Relaxed structures: Im-3m Na(110) on Pm-3m YbHg(110)

3 cells of Na(110) on 2 of YbHg(110), with [1-1-1] along [001]; the film is strained by +0.4% and +0.4% in the plane and −0.1% along its normal. The learned potential PET-MAD placed the film on the substrate, for up to three pairs of terminations. DFT then relaxed up to 6 Å on each side of the interface, with the rest of the substrate held and the rest of the film rigid, and the same atoms of each slab alone.

The interface (Hg10Na12Yb10), relaxed in r2SCAN+rVV10:
32
Lattice="3.6372 0 0 0 10.2874 0 0 0 35.84" pbc="T T F"
Yb 0 0.004 6.64
Yb 0 5.147 6.64
Hg 1.815 2.576 6.841
Hg 1.815 7.72 6.841
Hg 1.821 0.004 9.316
Hg 1.821 5.148 9.316
Yb 3.636 2.573 9.456
Yb 3.636 7.716 9.456
Yb 0 0 12.1
Hg 1.819 2.572 12.1
Yb 0 5.144 12.1
Hg 1.819 7.716 12.1
Hg 1.813 0.001 14.71
Hg 1.826 5.141 14.71
Yb 0.001 7.715 14.729
Yb 0.001 2.571 14.765
Yb 0.029 5.145 17.266
Yb 3.612 10.285 17.266
Hg 1.82 7.714 17.38
Hg 1.82 2.572 17.508
Na 0.001 7.725 20.037
Na 1.466 0.949 20.358
Na 2.181 4.227 20.363
Na 1.135 6.048 23.219
Na 2.519 9.421 23.216
Na 0.015 2.59 23.293
Na 1.226 0.877 26.134
Na 2.439 4.307 26.134
Na 0.014 7.736 26.134
Na 0.014 2.596 29.086
Na 1.226 6.025 29.086
Na 2.439 9.454 29.086

The strained slab of Im-3m Na(110) alone (Na12), relaxed in r2SCAN+rVV10:
12
Lattice="3.6372 0 0 0 10.2874 0 0 0 22.4" pbc="T T F"
Na 1.287 0.896 6.784
Na 0.067 7.768 6.824
Na 2.447 4.319 6.864
Na 0.04 2.587 9.715
Na 1.225 6.031 9.739
Na 2.483 9.456 9.713
Na 1.229 0.879 12.664
Na 2.441 4.308 12.664
Na 0.017 7.737 12.664
Na 0.017 2.597 15.616
Na 1.229 6.027 15.616
Na 2.442 9.456 15.616
